Relaxed structures: In0.125Ga0.875P/Al0.8125Ga0.1875As0.25P0.75 on GaP(001)

Each layer is strained to the substrate's lattice, and an alloy is one quasirandom cell.

A superlattice of the two layers (Al20As6Ga24In4P42), relaxed in r2SCAN:
96
Lattice="7.6863 0 0 0 7.6863 0 0 0 33.368" pbc="T T T"
Ga 0.009 3.861 0.675
Ga 3.834 3.863 0.677
In 0.015 7.676 0.673
Ga 3.829 7.666 0.682
P 5.766 3.936 2.006
P 1.922 3.842 2.079
P 5.671 7.588 2.089
P 2.012 0.004 2.166
Ga 1.942 1.94 3.497
In 5.755 1.94 3.494
Ga 1.938 5.748 3.487
Ga 5.749 5.743 3.494
P 0.096 1.921 4.938
P 3.841 5.749 4.874
P 0.002 5.762 4.852
P 3.754 1.93 4.962
Ga 0.018 3.86 6.258
Ga 3.827 3.859 6.259
Ga 0.018 7.667 6.259
Ga 3.827 7.665 6.262
P 5.752 3.844 7.594
P 1.935 3.857 7.618
P 1.923 7.672 7.641
P 5.764 7.684 7.617
Ga 1.939 1.938 8.975
Ga 5.746 1.937 8.976
Ga 1.937 5.75 8.976
Ga 5.746 5.749 8.975
P 0.003 2.014 10.296
P 0.011 5.679 10.277
P 3.839 1.919 10.381
P 3.826 5.765 10.359
Ga 0.024 3.861 11.733
Ga 3.824 3.858 11.738
In 0.025 7.678 11.75
Ga 3.819 7.67 11.747
P 5.768 3.931 13.048
P 5.667 7.593 13.145
P 2.018 0.004 13.25
P 1.925 3.843 13.155
Ga 5.745 5.738 14.536
Ga 1.946 1.943 14.576
In 5.749 1.945 14.551
Ga 1.942 5.746 14.568
P 3.86 5.74 15.95
P 7.671 5.761 15.908
P 0.087 1.923 16.005
P 3.762 1.939 16.047
Al 7.668 3.862 17.319
Al 3.87 7.664 17.329
Al 7.664 7.665 17.318
Al 3.864 3.861 17.363
P 5.776 3.848 18.72
P 5.769 7.683 18.723
As 1.912 3.866 18.776
As 1.921 7.661 18.76
Ga 5.769 1.93 20.1
Al 5.765 5.758 20.105
Al 1.92 1.917 20.193
Al 1.923 5.768 20.236
P 3.87 1.93 21.518
P 7.662 1.929 21.52
P 3.88 5.755 21.537
P 7.651 5.756 21.523
Al 3.898 0.006 22.877
Al 3.856 3.837 22.917
Al 7.673 3.846 22.903
Al 7.634 7.683 22.862
P 1.913 3.853 24.278
P 5.773 3.851 24.283
As 1.913 7.674 24.269
P 5.775 7.678 24.28
Ga 5.806 1.92 25.619
Ga 1.877 1.958 25.672
Al 1.914 5.726 25.714
Al 5.771 5.766 25.66
As 3.865 1.918 27.049
P 3.865 5.771 27.047
P 7.66 1.927 27.057
P 7.662 5.762 27.068
Al 7.638 0.006 28.434
Al 7.628 3.84 28.436
Al 3.899 3.884 28.436
Al 3.887 7.647 28.469
As 1.933 3.837 29.818
As 1.912 0.008 29.863
P 5.751 3.852 29.86
P 5.77 7.685 29.882
Ga 5.74 1.941 31.247
Al 1.94 1.944 31.307
Al 1.929 5.745 31.276
Al 5.75 5.754 31.251
P 7.672 2.02 32.595
P 0.001 5.67 32.571
P 3.833 5.766 32.649
P 3.853 1.921 32.69
